Relaxed structures from a DFT study of these cases:
- tricarbonyl(trimethylenemethane)ruthenium adsorbed on amorphous SiO2 with 4.1 Si-CH3 per nm²
- the reaction Ru(tmm)(CO)3 → Ru(tmm)(CO)2* + CO (Ru(tmm)(CO)3 = tricarbonyl(trimethylenemethane)ruthenium) on amorphous SiO2 with 4.1 Si-CH3 per nm²
- the reaction Ru(tmm)(CO)3 → RuC7H6O3(CH3)* (in which the surface's Si-C bond parts, with what it took from the surface in brackets; Ru(tmm)(CO)3 = tricarbonyl(trimethylenemethane)ruthenium) on amorphous SiO2 with 4.1 Si-CH3 per nm²

They can include metastable forms and reference structures, such as a clean host or a free molecule. Learned potentials proposed many of the starting structures, and made any amorphous part.

A slab (C6H24O54Si29), relaxed in r2SCAN+rVV10 with the first 34 atoms held:
113
Lattice="12.0481 0 0 -0.1842 12.0409 0 0 0 32.5" pbc="T T F"
H 6.495 8.504 6
H 1.397 2.37 6.221
H 5.891 4.253 6.189
H 11.44 11.547 6.236
O 0.269 11.59 6.618
O 0.771 2.226 6.933
O 8.161 3.645 7.092
H 10.634 4.226 7.212
Si 6.606 3.958 7.436
Si 6.571 8.685 7.449
Si 0.771 0.764 7.654
O 7.192 10.182 7.744
H 2.94 4.14 7.884
Si 9.444 3.98 8.027
O 5.941 2.668 8.148
O 7.549 7.546 8.092
O 5.076 8.57 8.086
O 2.237 0.405 8.21
O 6.488 5.182 8.481
O 9.145 0.083 8.704
O 11.695 0.874 8.784
O 9.067 5.368 8.81
O 3.884 10.753 8.875
O 9.703 2.679 8.951
Si 7.654 6.183 8.968
Si 7.948 10.878 9
Si 3.326 0.06 9.346
Si 10.2 1.178 9.301
Si 4.285 9.267 9.312
O 8.806 9.659 9.647
O 2.968 8.441 9.835
O 6.863 11.426 10.101
O 5.329 9.28 10.562
O 2.308 11.819 10.685
Si 2.996 4.306 9.335
O 2.988 5.9 9.479
O 4.468 1.165 9.659
Si 5.356 2.518 9.666
O 4.366 3.745 9.985
O 1.779 3.63 10.171
O 7.331 6.454 10.527
Si 2.85 7.031 10.594
O 6.512 2.622 10.814
O 10.334 1.087 10.901
Si 9.224 9.485 11.203
O 1.422 6.817 11.339
O 10.703 10.049 11.439
O 11.709 3.272 11.582
O 4.148 7.028 11.582
Si 1.28 3.34 11.688
O 9.044 7.974 11.715
Si 7.105 11.454 11.711
O 9.016 3.141 11.821
Si 10.44 2.334 11.932
Si 4.982 8.397 11.916
Si 7.571 2.406 12.025
Si 7.706 7.088 11.963
Si 2.028 0.32 12.131
O 7.924 0.838 12.064
O 8.204 10.355 12.093
O 1.975 1.955 12.214
O 0.34 11.858 12.357
O 6.425 7.959 12.513
O 1.654 4.596 12.683
Si 11.458 10.612 12.749
O 5.885 11.22 12.745
Si 1.17 6.158 12.807
O 3.97 9.249 12.847
O 8.066 5.992 13.072
O 0.335 9.362 13.194
O 2.797 11.665 13.247
O 10.736 1.774 13.406
O 11.72 6.207 13.442
O 7.05 2.72 13.536
O 1.953 7.204 13.798
Si 3.385 10.307 13.931
O 10.415 11.197 13.864
H 10.397 4.316 14.18
H 8.912 3.455 14.285
Si 1.165 8.553 14.324
Si 5.998 11.185 14.406
Si 10.32 0.656 14.503
Si 8.57 5.847 14.626
H 7.112 9.069 14.703
H 8.319 10.342 14.704
O 8.76 0.971 14.848
C 9.473 4.243 14.755
O 6.213 0.666 14.932
Si 7.347 1.807 14.892
O 2.269 9.585 14.864
O 4.569 10.654 14.945
Si 11.324 6.652 15.001
O 9.732 6.961 14.999
C 7.32 10.085 15.042
O 0.063 8.043 15.388
H 6.3 5.435 15.467
H 6.737 7.137 15.595
C 7.11 6.119 15.725
H 0.358 0.716 15.779
H 9.725 3.956 15.774
H -0.055 4.395 15.838
C 11.346 0.826 16.018
H 7.297 10.093 16.134
C 11.952 5.41 16.226
H 11.202 1.801 16.487
C 7.121 2.746 16.456
H 6.08 3.068 16.523
H 0.916 5.706 16.512
H 7.758 3.611 16.6
H 11.09 0.056 16.749
H 7.353 5.988 16.781
H 11.347 5.406 17.135
H 7.296 2.047 17.278

A slab (C12H30O56RuSi29), relaxed in r2SCAN+rVV10 with the first 34 atoms held:
128
Lattice="12.0481 0 0 -0.1842 12.0409 0 0 0 32.5" pbc="T T F"
H 6.495 8.504 6
H 1.397 2.37 6.221
H 5.891 4.253 6.189
H 11.44 11.547 6.236
O 0.269 11.59 6.618
O 0.771 2.226 6.933
O 8.161 3.645 7.092
H 10.634 4.226 7.212
Si 6.606 3.958 7.436
Si 6.571 8.685 7.449
Si 0.771 0.764 7.654
O 7.192 10.182 7.744
H 2.94 4.14 7.884
Si 9.444 3.98 8.027
O 5.941 2.668 8.148
O 7.549 7.546 8.092
O 5.076 8.57 8.086
O 2.237 0.405 8.21
O 6.488 5.182 8.481
O 9.145 0.083 8.704
O 11.695 0.874 8.784
O 9.067 5.368 8.81
O 3.884 10.753 8.875
O 9.703 2.679 8.951
Si 7.654 6.183 8.968
Si 7.948 10.878 9
Si 3.326 0.06 9.346
Si 10.2 1.178 9.301
Si 4.285 9.267 9.312
O 8.806 9.659 9.647
O 2.968 8.441 9.835
O 6.863 11.426 10.101
O 5.329 9.28 10.562
O 2.308 11.819 10.685
Si 2.999 4.302 9.334
O 2.992 5.897 9.473
O 4.467 1.165 9.657
Si 5.357 2.516 9.668
O 4.367 3.744 9.986
O 1.779 3.628 10.168
O 7.335 6.445 10.531
Si 2.855 7.028 10.586
O 6.506 2.612 10.822
O 10.332 1.085 10.899
Si 9.212 9.484 11.209
O 1.424 6.824 11.325
O 10.684 10.055 11.473
O 11.694 3.281 11.561
O 4.148 7.024 11.578
Si 1.264 3.337 11.678
O 9.043 7.969 11.712
Si 7.095 11.454 11.713
O 9.003 3.142 11.814
Si 10.429 2.339 11.922
Si 4.984 8.392 11.912
Si 7.565 2.398 12.035
Si 7.708 7.08 11.967
Si 2.017 0.314 12.13
O 7.928 0.832 12.069
O 8.181 10.343 12.096
O 1.949 1.949 12.211
O 0.341 11.829 12.371
O 6.423 7.949 12.509
O 1.634 4.596 12.675
O 5.868 11.233 12.741
Si 1.162 6.161 12.785
O 3.97 9.242 12.844
Si 11.432 10.614 12.789
O 8.07 5.998 13.089
O 2.793 11.662 13.243
O 0.27 9.34 13.26
O 10.734 1.783 13.39
O 11.707 6.249 13.399
O 7.049 2.709 13.546
O 1.942 7.195 13.795
Si 3.389 10.308 13.921
O 10.416 11.221 13.912
H 10.38 4.302 14.162
H 8.897 3.45 14.281
Si 1.165 8.538 14.334
Si 5.997 11.181 14.405
Si 10.34 0.696 14.529
Si 8.569 5.84 14.645
H 7.12 9.061 14.572
C 9.464 4.232 14.751
H 8.308 10.343 14.771
O 6.234 0.654 14.944
O 8.782 0.999 14.879
Si 7.355 1.808 14.915
O 2.273 9.571 14.851
O 4.559 10.662 14.944
Si 11.34 6.578 14.99
O 9.763 6.927 15.019
C 7.293 10.043 15.013
O 0.098 7.978 15.44
H 0.22 4.347 15.476
H 6.3 5.48 15.505
H 6.788 7.169 15.647
H 0.429 0.787 15.702
H 9.729 3.937 15.764
C 7.132 6.138 15.759
C 11.436 0.979 15.976
C 0.014 5.245 16.059
H 7.204 9.96 16.098
H 11.361 2.019 16.3
C 7.106 2.754 16.469
H 6.089 3.149 16.489
H 0.956 5.615 16.468
H 7.795 3.57 16.661
H 11.184 0.34 16.819
H 7.394 5.988 16.807
H 11.431 4.967 16.901
H 2.017 10.108 17.17
H 7.191 2.036 17.288
C 10.233 9.818 17.359
O 9.377 10.592 17.358
Ru 11.645 8.616 17.643
H 2.301 7.69 17.742
C 1.242 10.152 17.924
C 10.486 7.198 18.048
H 0.878 11.138 18.184
O 9.758 6.384 18.423
C 1.524 7.805 18.491
C 1.16 9.12 18.9
H 1.403 6.986 19.188
C -0.054 9.165 19.683
H 11.6 10.135 19.965
H 11.808 8.369 20.393

A slab (C13H30O57RuSi29), relaxed in r2SCAN+rVV10 with the first 34 atoms held:
130
Lattice="12.0481 0 0 -0.1842 12.0409 0 0 0 32.5" pbc="T T F"
H 6.495 8.504 6
H 1.397 2.37 6.221
H 5.891 4.253 6.189
H 11.44 11.547 6.236
O 0.269 11.591 6.618
O 0.771 2.226 6.933
O 8.161 3.645 7.092
H 10.633 4.226 7.212
Si 6.606 3.958 7.436
Si 6.571 8.685 7.449
Si 0.771 0.764 7.654
O 7.192 10.182 7.744
H 2.94 4.14 7.884
Si 9.444 3.98 8.027
O 5.941 2.668 8.148
O 7.549 7.546 8.092
O 5.076 8.57 8.086
O 2.237 0.405 8.21
O 6.488 5.182 8.481
O 9.145 0.083 8.704
O 11.695 0.874 8.784
O 9.067 5.368 8.81
O 3.884 10.753 8.875
O 9.703 2.679 8.951
Si 7.654 6.183 8.968
Si 7.948 10.878 9.001
Si 3.326 0.06 9.347
Si 10.2 1.178 9.301
Si 4.285 9.267 9.312
O 8.806 9.659 9.647
O 2.968 8.441 9.835
O 6.863 11.426 10.101
O 5.329 9.28 10.562
O 2.308 11.819 10.685
Si 2.999 4.307 9.333
O 3.005 5.901 9.472
O 4.47 1.163 9.658
Si 5.356 2.516 9.666
O 4.364 3.74 9.987
O 1.774 3.64 10.165
O 7.339 6.449 10.534
Si 2.853 7.029 10.588
O 6.512 2.619 10.816
O 10.336 1.087 10.901
Si 9.222 9.483 11.203
O 1.419 6.81 11.318
O 10.699 10.054 11.431
O 11.706 3.278 11.584
O 4.144 7.03 11.585
Si 1.277 3.347 11.682
O 9.044 7.974 11.72
Si 7.105 11.453 11.711
O 9.015 3.141 11.82
Si 10.44 2.335 11.932
Si 4.977 8.4 11.917
Si 7.571 2.403 12.026
Si 7.703 7.09 11.973
Si 2.024 0.328 12.127
O 7.927 0.836 12.064
O 8.201 10.352 12.094
O 1.969 1.961 12.205
O 0.342 11.854 12.36
O 6.421 7.964 12.512
O 1.661 4.6 12.676
Si 11.453 10.611 12.745
O 5.886 11.221 12.746
Si 1.177 6.162 12.791
O 3.957 9.268 12.825
O 8.057 6.012 13.105
O 0.315 9.352 13.19
O 2.802 11.689 13.243
O 10.736 1.768 13.403
O 11.73 6.21 13.431
O 7.055 2.714 13.539
O 1.958 7.218 13.77
Si 3.38 10.323 13.913
O 10.41 11.192 13.861
H 10.419 4.298 14.133
H 8.932 3.441 14.276
Si 1.166 8.556 14.311
Si 5.996 11.182 14.406
Si 10.323 0.65 14.502
Si 8.61 5.835 14.638
C 9.508 4.228 14.728
H 7.067 9.051 14.722
H 8.306 10.3 14.72
O 2.255 9.608 14.844
O 6.216 0.66 14.938
O 8.763 0.961 14.852
Si 7.353 1.799 14.895
O 4.561 10.655 14.937
Si 11.364 6.636 15.003
O 9.773 6.944 15.017
C 7.299 10.065 15.053
O 4.406 7.479 15.395
O 0.095 8.03 15.397
H 6.347 5.505 15.589
H 9.782 3.944 15.742
H 0.365 0.695 15.775
H -0.05 4.358 15.804
C 7.228 6.099 15.831
H 6.939 7.15 15.81
C 11.354 0.816 16.014
H 7.267 10.084 16.146
C -0.02 5.376 16.186
H 1.024 5.632 16.384
H 11.22 1.793 16.483
C 7.138 2.742 16.459
H 6.148 3.201 16.471
C 4.184 7.847 16.455
H 11.092 0.049 16.746
H 7.877 3.509 16.661
H 7.548 5.862 16.849
H 11.506 5.408 17.144
H 7.167 2.012 17.271
O 3.127 11.318 17.648
C 3.419 10.23 17.839
H 6.764 8.28 18.064
Ru 3.914 8.425 18.255
C 2.125 7.795 18.475
H 5.62 6.164 18.594
O 1.064 7.408 18.667
C 6.076 8.788 18.729
H 6.308 9.821 18.957
C 4.961 6.714 19.254
C 5.358 8.015 19.695
H 4.32 6.119 19.893
C 4.365 8.737 20.429
H 4.561 9.768 20.694
H 3.71 8.19 21.096

A slab (C6H24O54Si29), relaxed in r2SCAN+rVV10 with the first 34 atoms held:
113
Lattice="12.0481 0 0 -0.1842 12.0409 0 0 0 32.5" pbc="T T F"
H 6.495 8.504 6
H 1.397 2.37 6.221
H 5.891 4.253 6.189
H 11.44 11.547 6.236
O 0.269 11.59 6.618
O 0.771 2.226 6.933
O 8.161 3.645 7.092
H 10.634 4.226 7.212
Si 6.606 3.958 7.436
Si 6.571 8.685 7.449
Si 0.771 0.764 7.654
O 7.192 10.182 7.744
H 2.94 4.14 7.884
Si 9.444 3.98 8.027
O 5.941 2.668 8.148
O 7.549 7.546 8.092
O 5.076 8.57 8.086
O 2.237 0.405 8.21
O 6.488 5.182 8.481
O 9.145 0.083 8.704
O 11.695 0.874 8.784
O 9.067 5.368 8.81
O 3.884 10.753 8.875
O 9.703 2.679 8.951
Si 7.654 6.183 8.968
Si 7.948 10.878 9
Si 3.326 0.06 9.346
Si 10.2 1.178 9.301
Si 4.285 9.267 9.312
O 8.806 9.659 9.647
O 2.968 8.441 9.835
O 6.863 11.426 10.101
O 5.329 9.28 10.562
O 2.308 11.819 10.685
Si 2.997 4.305 9.335
O 2.987 5.899 9.481
O 4.468 1.165 9.659
Si 5.356 2.518 9.666
O 4.367 3.745 9.985
O 1.78 3.629 10.172
O 7.331 6.456 10.527
Si 2.849 7.031 10.596
O 6.513 2.622 10.814
O 10.334 1.085 10.901
Si 9.225 9.486 11.203
O 1.422 6.818 11.341
O 10.704 10.051 11.438
O 11.709 3.27 11.582
O 4.148 7.029 11.582
Si 1.28 3.339 11.688
O 9.047 7.975 11.714
Si 7.105 11.453 11.711
O 9.016 3.14 11.821
Si 10.44 2.333 11.932
Si 4.983 8.397 11.916
Si 7.571 2.406 12.025
Si 7.708 7.089 11.961
Si 2.029 0.32 12.132
O 7.922 0.838 12.066
O 8.204 10.355 12.093
O 1.976 1.955 12.216
O 0.341 11.859 12.359
O 6.426 7.959 12.513
O 1.654 4.596 12.683
Si 11.458 10.612 12.75
O 5.885 11.217 12.745
Si 1.17 6.158 12.808
O 3.971 9.248 12.849
O 8.071 5.991 13.067
O 0.334 9.361 13.194
O 2.798 11.664 13.247
O 10.735 1.773 13.406
O 11.72 6.205 13.445
O 7.05 2.721 13.536
O 1.952 7.203 13.801
Si 3.385 10.307 13.932
O 10.414 11.197 13.864
H 10.392 4.317 14.166
H 8.914 3.45 14.298
Si 1.163 8.553 14.326
Si 5.998 11.184 14.406
Si 10.32 0.655 14.504
Si 8.569 5.845 14.623
H 7.113 9.067 14.703
H 8.32 10.341 14.717
C 9.477 4.244 14.753
O 6.212 0.665 14.929
O 8.759 0.971 14.85
Si 7.347 1.806 14.892
O 2.267 9.586 14.864
O 4.568 10.655 14.947
Si 11.321 6.654 15.004
O 9.728 6.96 15.002
C 7.317 10.082 15.046
H 6.306 5.405 15.431
O 0.06 8.045 15.388
H 6.703 7.115 15.544
C 7.095 6.108 15.7
H 0.357 0.705 15.781
H 9.744 3.966 15.771
H -0.04 4.401 15.843
C 11.346 0.825 16.018
H 7.286 10.087 16.138
C 11.944 5.415 16.235
H 11.209 1.803 16.483
C 7.118 2.745 16.456
H 6.101 3.143 16.485
H 0.896 5.723 16.547
H 7.81 3.56 16.64
H 11.083 0.061 16.752
H 7.317 5.995 16.762
H 11.318 5.396 17.13
H 7.206 2.025 17.273

A slab (C13H30O57RuSi29), relaxed in r2SCAN+rVV10 with the first 34 atoms held:
130
Lattice="12.0481 0 0 -0.1842 12.0409 0 0 0 32.5" pbc="T T F"
H 6.495 8.504 6
H 1.397 2.37 6.221
H 5.891 4.253 6.189
H 11.44 11.547 6.236
O 0.269 11.59 6.618
O 0.771 2.226 6.933
O 8.161 3.645 7.092
H 10.634 4.226 7.212
Si 6.606 3.958 7.436
Si 6.571 8.685 7.449
Si 0.771 0.764 7.654
O 7.192 10.182 7.744
H 2.94 4.14 7.884
Si 9.444 3.98 8.027
O 5.941 2.668 8.148
O 7.549 7.546 8.092
O 5.076 8.57 8.086
O 2.237 0.405 8.21
O 6.488 5.182 8.481
O 9.145 0.083 8.704
O 11.695 0.874 8.784
O 9.067 5.368 8.81
O 3.884 10.753 8.875
O 9.703 2.679 8.951
Si 7.654 6.183 8.968
Si 7.948 10.878 9.001
Si 3.326 0.06 9.347
Si 10.2 1.178 9.301
Si 4.285 9.267 9.312
O 8.806 9.659 9.647
O 2.968 8.441 9.835
O 6.863 11.426 10.101
O 5.329 9.28 10.562
O 2.308 11.819 10.685
Si 2.996 4.306 9.336
O 2.991 5.9 9.485
O 4.47 1.164 9.659
Si 5.356 2.518 9.666
O 4.365 3.744 9.986
O 1.776 3.633 10.171
O 7.326 6.455 10.53
Si 2.849 7.032 10.599
O 6.517 2.625 10.81
O 10.336 1.087 10.901
Si 9.231 9.481 11.202
O 1.426 6.818 11.35
O 10.715 10.029 11.437
O 11.712 3.274 11.593
O 4.148 7.034 11.588
Si 1.284 3.342 11.69
O 9.037 7.969 11.719
Si 7.109 11.447 11.712
O 9.021 3.139 11.821
Si 10.445 2.33 11.938
Si 4.97 8.413 11.917
Si 7.574 2.402 12.021
Si 7.685 7.106 11.961
Si 2.024 0.322 12.13
O 7.921 0.835 12.06
O 8.219 10.358 12.089
O 1.977 1.956 12.212
O 0.336 11.858 12.347
O 6.414 7.981 12.515
O 1.673 4.595 12.684
Si 11.465 10.606 12.747
O 5.897 11.19 12.745
Si 1.185 6.155 12.82
O 3.952 9.256 12.844
O 7.999 6.009 13.096
O 0.354 9.364 13.19
O 2.791 11.673 13.249
O 10.736 1.768 13.411
O 7.055 2.721 13.529
O 11.739 6.19 13.46
O 1.966 7.205 13.809
Si 3.379 10.319 13.934
O 10.417 11.189 13.856
H 10.398 4.297 14.2
H 8.891 3.467 14.277
H 5.804 4.835 14.283
H 5.094 6.447 14.303
Si 1.173 8.557 14.332
Si 6.009 11.17 14.41
Si 10.321 0.644 14.508
Si 8.61 5.855 14.591
H 8.299 10.231 14.646
O 8.758 0.963 14.839
C 9.46 4.244 14.754
O 6.215 0.659 14.906
Si 7.347 1.8 14.891
C 5.304 5.567 14.925
O 9.732 6.985 14.931
H 7.034 9.031 14.916
O 2.273 9.59 14.872
O 4.569 10.658 14.938
Si 11.326 6.663 15.009
C 7.317 10.073 15.084
H 4.35 5.187 15.278
O 0.06 8.054 15.383
O 7.453 6.105 15.74
H 0.352 0.69 15.795
H 9.681 3.97 15.783
H 11.933 4.414 15.916
C 11.339 0.807 16.025
C 6.166 6.009 16.065
H 7.383 10.222 16.165
C 11.887 5.44 16.274
H 3.235 7.208 16.346
C 7.087 2.758 16.43
H 6.052 3.107 16.429
H 11.198 1.781 16.497
H 7.73 3.612 16.615
H 0.841 5.737 16.588
H 4.928 8.95 16.609
H 11.072 0.039 16.754
H 11.25 5.471 17.162
H 7.18 2.07 17.274
C 3.4 6.918 17.378
C 5.071 8.63 17.633
H 2.672 6.237 17.805
Ru 5.533 6.456 17.881
C 4.034 7.861 18.255
H 5.675 9.28 18.255
C 5.191 4.689 18.499
C 7.291 6.652 18.544
O 4.923 3.649 18.905
O 8.363 6.794 18.935
C 4.304 7.415 19.577
H 3.612 6.731 20.052
H 4.893 8.04 20.235
